Relaxed crystal structures

ZrSi2O6 (C2/c), relaxed in r2SCAN:
{"group": "C2/c", "cell": {"a": 12.216, "b": 8.647, "c": 10.268, "beta": 118.05}, "sites": [["Zr", "4e", 0, 0.0404, 0.25], ["Zr", "4d", 0.25, 0.25, 0.5], ["Si", "8f", 0.9924, 0.2687, 0.5264], ["Si", "8f", 0.1933, 0.4849, 0.1933], ["O", "8f", 0.0539, 0.232, 0.4167], ["O", "8f", 0.9794, 0.1122, 0.6006], ["O", "8f", 0.0859, 0.3858, 0.6533], ["O", "8f", 0.1411, 0.35, 0.0682], ["O", "8f", 0.1958, 0.075, 0.3265], ["O", "8f", 0.2357, 0.4125, 0.3522]]}
